Relaxed surfaces of AlAs (P63mc)

Miller indices refer to the conventional cell with roughly a = 4.0 Å, c = 6.6 Å. A slab's termination, or an adsorbate's site, needn't be the most stable one. Unless it was free, the lattice is the bulk crystal's, which may come from another functional.

A (10-10) slab (12 Al and 12 As atoms), relaxed in r2SCAN with the first 8 atoms held:
24
Lattice="4.0068 0 0 0 6.5855 0 0 0 32.4267" pbc="T T F"
Al 2.003 0 13.9
As 2.003 2.466 13.9
Al 0 3.293 15.057
As 0 5.759 15.057
Al 0 0 17.37
As 0 2.466 17.37
Al 2.003 3.293 18.527
As 2.003 5.759 18.527
As 2.003 2.607 6.746
Al 2.003 0.39 7.505
Al 0 3.207 8.034
As 0 5.738 8.109
As 0 2.477 10.413
Al 0 0.011 10.458
Al 2.003 3.275 11.579
As 2.003 5.747 11.591
As 2.003 2.454 20.836
Al 2.003 6.568 20.847
Al 0 3.303 21.969
As 0 5.77 22.014
As 0 2.445 24.318
Al 0 6.499 24.393
Al 2.003 3.682 24.921
As 2.003 5.899 25.68

A (11-20) slab (20 Al and 20 As atoms), relaxed in r2SCAN with the first 16 atoms held:
40
Lattice="6.5855 0 0 0 6.94 0 0 0 31.9507" pbc="T T F"
Al 0 1.157 12.97
As 2.466 1.157 12.97
Al 3.293 5.783 12.97
As 5.759 5.783 12.97
Al 3.293 2.313 14.974
As 5.759 2.313 14.974
Al 0 4.627 14.974
As 2.466 4.627 14.974
Al 0 1.157 16.977
As 2.466 1.157 16.977
Al 3.293 5.783 16.977
As 5.759 5.783 16.977
Al 3.293 2.313 18.98
As 5.759 2.313 18.98
Al 0 4.627 18.98
As 2.466 4.627 18.98
As 5.824 2.201 6.772
As 2.531 4.739 6.772
Al 3.571 2.689 7.434
Al 0.278 4.251 7.434
Al 6.573 1.195 8.882
Al 3.28 5.745 8.882
As 2.473 1.142 8.956
As 5.766 5.798 8.956
Al 3.297 2.313 10.977
As 5.77 2.302 10.952
Al 0.005 4.627 10.977
As 2.478 4.638 10.952
Al 0.005 1.157 20.973
As 2.478 1.168 20.998
Al 3.297 5.783 20.973
As 5.77 5.772 20.998
As 5.766 2.328 22.994
As 2.473 4.612 22.994
Al 3.28 2.275 23.069
Al 6.573 4.665 23.069
Al 0.278 0.781 24.517
Al 3.571 6.159 24.517
As 2.531 1.269 25.179
As 5.824 5.671 25.179
